Relaxed crystal structures

Eu2O2I (I4/mmm), relaxed in PBE:
{"group": "I4/mmm", "cell": {"a": 4.147, "c": 13.568}, "sites": [["Eu", "4e", 0, 0, 0.3268], ["O", "4d", 0, 0.5, 0.25], ["I", "2a", 0, 0, 0]]}

SrLaO2I (Cmcm), relaxed in PBE:
{"group": "Cmcm", "cell": {"a": 6.039, "b": 13.905, "c": 6.007}, "sites": [["Sr", "4c", 0, 0.4198, 0.25], ["La", "4c", 0, 0.0748, 0.25], ["I", "4c", 0, 0.7477, 0.25], ["O", "8e", 0.2361, 0, 0]]}
